Relaxed structures: Fd-3m LiGa(110) on Fddd Sc2Te3(001)

2 cells of LiGa(110) on 1 of Sc2Te3(001), with [1-12] along [110]; the film is strained by −4.8% and −4.9% in the plane and +1.7% along its normal. The learned potential PET-MAD placed the film on the substrate, for up to three pairs of terminations. DFT then relaxed up to 6 Å on each side of the interface, with the rest of the substrate held and the rest of the film rigid, and the same atoms of each slab alone.

The interface (24 Ga, 24 Li, 16 Sc and 24 Te atoms), relaxed in r2SCAN+rVV10:
88
Lattice="7.1562 0 0 2.3884 6.7459 0 0 0 50.4" pbc="T T F"
Te 2.53 1.778 6.97
Te 7.02 4.969 6.966
Sc 4.773 3.379 7.515
Sc 3.577 0.004 9.013
Sc 8.35 3.374 9.014
Te 6.024 1.582 9.221
Te 3.517 5.167 9.221
Te 2.397 1.708 11.137
Te 7.152 5.039 11.137
Sc 4.773 3.376 11.207
Te 5.963 1.687 13.215
Sc 1.194 3.373 13.243
Te 3.581 5.059 13.215
Sc 0 0 15.282
Te 2.404 1.661 15.272
Sc 4.772 3.373 15.263
Te 7.141 5.085 15.272
Te 5.965 1.685 17.329
Sc 1.194 3.373 17.301
Te 3.58 5.061 17.329
Sc 0 0 19.424
Te 2.386 1.688 19.396
Te 7.159 5.058 19.396
Sc 1.194 3.373 21.444
Sc 3.578 0 21.463
Te 5.947 1.712 21.453
Te 3.598 5.034 21.453
Sc 0 0 23.482
Te 2.387 1.686 23.511
Te 7.158 5.06 23.511
Te 5.947 1.694 25.533
Te 3.583 5.037 25.522
Sc 5.959 6.739 25.591
Sc 0.011 0 27.518
Sc 4.78 3.379 27.534
Te 2.372 1.694 27.668
Te 7.155 5.032 27.667
Te 3.463 4.974 29.55
Te 5.941 1.666 29.614
Sc 5.917 6.707 29.701
Li 0.136 0.056 31.286
Li 4.883 3.483 31.278
Ga 2.47 1.68 31.907
Ga 7.187 5.136 31.907
Li 2.397 4.215 31.997
Li 4.902 0.936 32.198
Ga 7.329 2.647 32.221
Ga 4.886 5.977 32.385
Li 1.19 0.83 34.095
Li 5.955 4.209 34.092
Ga 3.604 2.522 34.177
Ga 8.358 5.923 34.176
Ga 5.993 1.702 34.38
Ga 3.551 5.034 34.368
Li 3.631 0.031 34.537
Li 1.244 3.405 34.497
Li 4.759 3.355 36.447
Li 9.527 6.731 36.447
Ga 2.374 1.668 36.519
Ga 7.142 5.047 36.518
Li 4.782 0.846 36.641
Ga 7.154 2.522 36.592
Li 2.391 4.212 36.636
Ga 4.761 5.888 36.594
Li 1.191 0.836 38.815
Ga 5.954 1.674 38.784
Ga 3.565 2.517 38.785
Li 8.331 3.358 38.815
Li 5.963 4.209 38.815
Ga 3.57 5.047 38.784
Ga 8.338 5.89 38.785
Li 5.947 6.731 38.815
Li 4.757 0.823 41.03
Ga 2.367 1.663 41.008
Ga 7.155 2.519 41.001
Li 4.779 3.367 41.026
Li 2.373 4.196 41.03
Ga 7.14 5.036 41.008
Ga 4.772 5.892 41.001
Li 2.395 6.74 41.026
Ga 5.93 1.649 43.189
Ga 3.607 2.536 43.181
Ga 3.546 5.022 43.189
Ga 8.38 5.909 43.181
Li 3.615 0.013 43.476
Li 1.146 0.798 43.493
Li 1.231 3.386 43.476
Li 5.919 4.171 43.493

The strained slab of Fd-3m LiGa(110) alone (24 Ga and 24 Li atoms), relaxed in r2SCAN+rVV10:
48
Lattice="7.1562 0 0 2.3884 6.7459 0 0 0 25.6" pbc="T T F"
Li 4.568 0.697 6.485
Li 2.232 4.104 6.551
Ga 4.708 5.854 7.541
Ga 7.12 2.501 7.551
Li 4.679 3.278 7.622
Li 9.427 6.686 7.622
Ga 2.397 1.685 7.662
Ga 7.164 5.067 7.662
Li 3.632 0.035 9.607
Li 1.24 3.403 9.648
Ga 5.94 1.667 9.776
Ga 3.552 5.037 9.775
Li 1.196 0.837 9.894
Li 5.963 4.218 9.894
Ga 3.57 2.52 9.954
Ga 8.342 5.894 9.954
Li 4.777 0.846 12.029
Li 2.397 4.222 12.034
Ga 7.166 2.534 12.08
Ga 4.784 5.908 12.075
Li 0.008 0.004 12.155
Ga 2.387 1.686 12.15
Li 4.78 3.377 12.155
Ga 7.16 5.058 12.15
Ga 5.969 1.689 14.336
Ga 3.58 2.531 14.336
Ga 3.585 5.062 14.336
Ga 8.352 5.904 14.336
Li 3.574 -0.001 14.366
Li 1.206 0.851 14.366
Li 8.346 3.372 14.366
Li 5.978 4.224 14.366
Li 0.021 0.009 16.577
Li 4.771 0.838 16.581
Ga 2.382 1.678 16.559
Ga 7.17 2.534 16.552
Li 4.793 3.382 16.577
Li 2.388 4.21 16.581
Ga 7.154 5.051 16.559
Ga 4.786 5.907 16.552
Ga 5.945 1.664 18.74
Ga 3.622 2.551 18.732
Ga 3.561 5.037 18.74
Ga 8.394 5.924 18.732
Li 3.63 0.028 19.027
Li 1.161 0.813 19.044
Li 1.246 3.401 19.027
Li 5.933 4.186 19.044
